Relaxed surfaces of Ti3SnN2 (P63/mmc)

Miller indices refer to the conventional cell with roughly a = 3.1 Å, c = 18.4 Å. A slab's termination, or an adsorbate's site, needn't be the most stable one. Unless it was free, the lattice is the bulk crystal's, which may come from another functional.

A (10-12) slab (16 N, 8 Sn and 24 Ti atoms), relaxed in RPBE:
48
Lattice="3.1049 0 0 0 19.5602 0 0 0 27.1891" pbc="T T F"
Ti 1.552 6.386 7.716
Sn 1.552 3.616 7.865
N 0 7.322 8.557
Ti 0 1.193 8.955
N 1.552 19.492 9.287
Ti 1.552 8.075 9.877
Ti 0 5.655 9.986
Ti 0 18.178 9.983
N 1.552 16.685 10.268
Sn 1.552 12.885 10.52
Ti 0 15.465 10.786
N 0 9.158 10.886
Sn 0 3.063 11.013
N 1.552 6.509 11.19
Ti 1.552 0.591 11.394
Ti 1.552 9.99 11.9
N 0 18.815 11.928
Ti 0 7.501 12.357
Ti 1.552 17.386 12.398
Ti 1.552 5.019 12.593
N 0 15.916 12.756
Sn 0 12.101 13.326
Ti 1.552 14.573 13.282
N 1.552 8.554 13.428
N 0 5.831 13.762
Sn 1.552 2.285 13.863
Ti 0 19.373 13.907
N 1.552 18.03 14.433
Ti 0 9.366 14.596
Ti 1.552 6.885 14.832
Ti 0 16.56 14.791
Ti 0 4.395 15.289
N 1.552 15.13 15.261
Ti 0 13.794 15.795
N 0 7.876 15.999
Sn 1.552 11.322 16.176
N 1.552 5.227 16.304
Ti 1.552 18.481 16.403
Sn 0 1.5 16.669
N 0 17.26 16.921
Ti 1.552 8.73 17.203
Ti 1.552 15.767 17.206
Ti 0 6.311 17.312
N 0 14.454 17.903
Ti 1.552 13.192 18.234
N 1.552 7.063 18.632
Sn 0 10.769 19.325
Ti 0 8 19.473

A (10-12) slab with H added as an adsorbate (1 H, 32 N, 16 Sn and 48 Ti atoms), relaxed in RPBE with the first 50 atoms held:
97
Lattice="6.2098 0 0 0 19.5602 0 0 0 27.1891" pbc="T T F"
Ti 1.552 6.386 6.466
Ti 4.657 6.386 6.466
Sn 1.552 3.616 6.615
Sn 4.657 3.616 6.615
N 0 7.322 7.307
N 3.105 7.322 7.307
Ti 0 1.193 7.705
Ti 3.105 1.193 7.705
N 1.552 19.492 8.037
N 4.657 19.492 8.037
Ti 1.552 8.075 8.627
Ti 4.657 8.075 8.627
Ti 0 5.655 8.736
Ti 3.105 5.655 8.736
Ti 0 18.178 8.733
Ti 3.105 18.178 8.733
N 1.552 16.685 9.018
N 4.657 16.685 9.018
Sn 1.552 12.885 9.27
Sn 4.657 12.885 9.27
Ti 0 15.465 9.536
Ti 3.105 15.465 9.536
N 0 9.158 9.636
N 3.105 9.158 9.636
Sn 0 3.063 9.763
Sn 3.105 3.063 9.763
N 1.552 6.509 9.94
N 4.657 6.509 9.94
Ti 1.552 0.591 10.144
Ti 4.657 0.591 10.144
Ti 1.552 9.99 10.65
Ti 4.657 9.99 10.65
N 0 18.815 10.678
N 3.105 18.815 10.678
Ti 0 7.501 11.107
Ti 3.105 7.501 11.107
Ti 1.552 17.386 11.148
Ti 4.657 17.386 11.148
Ti 1.552 5.019 11.343
Ti 4.657 5.019 11.343
N 0 15.916 11.506
N 3.105 15.916 11.506
Ti 1.552 14.573 12.032
Ti 4.657 14.573 12.032
Sn 0 12.101 12.076
Sn 3.105 12.101 12.076
N 1.552 8.554 12.178
N 4.657 8.554 12.178
Sn 1.552 2.285 12.613
Sn 4.657 2.285 12.613
N 0.001 5.828 12.512
N 3.104 5.828 12.512
Ti 0 19.373 12.656
Ti 3.105 19.373 12.656
N 1.552 18.032 13.183
N 4.657 18.033 13.183
Ti 0.002 9.363 13.352
Ti 3.103 9.363 13.352
Ti 0 16.563 13.542
Ti 3.105 16.563 13.542
Ti 1.552 6.883 13.582
Ti 4.657 6.881 13.581
Ti 0.001 4.387 14.036
Ti 3.104 4.387 14.036
N 1.552 15.134 14.01
N 4.657 15.134 14.012
Ti 0.001 13.798 14.545
Ti 3.103 13.798 14.545
N 0.004 7.871 14.761
N 3.101 7.871 14.761
Sn 1.552 11.32 14.923
Sn 4.657 11.329 14.895
N 4.657 5.224 15.034
N 1.552 5.218 15.056
Ti 1.552 18.485 15.154
Ti 4.657 18.485 15.154
Sn 3.106 1.502 15.417
Sn 6.209 1.502 15.417
N 0 17.265 15.671
N 3.105 17.265 15.671
Ti 1.552 8.721 15.952
Ti 4.657 8.733 15.957
Ti 1.552 15.771 15.955
Ti 4.657 15.771 15.956
Ti 0.005 6.312 16.056
Ti 3.1 6.312 16.056
N -0.001 14.458 16.655
N 3.105 14.458 16.655
Ti 1.552 13.201 16.987
Ti 4.657 13.191 16.969
N 4.657 7.013 17.281
N 1.552 7.132 17.425
Sn 0.008 10.749 17.973
Sn 3.097 10.749 17.973
Ti 3.226 7.965 18.287
Ti 6.089 7.965 18.287
H 4.657 8.002 19.61
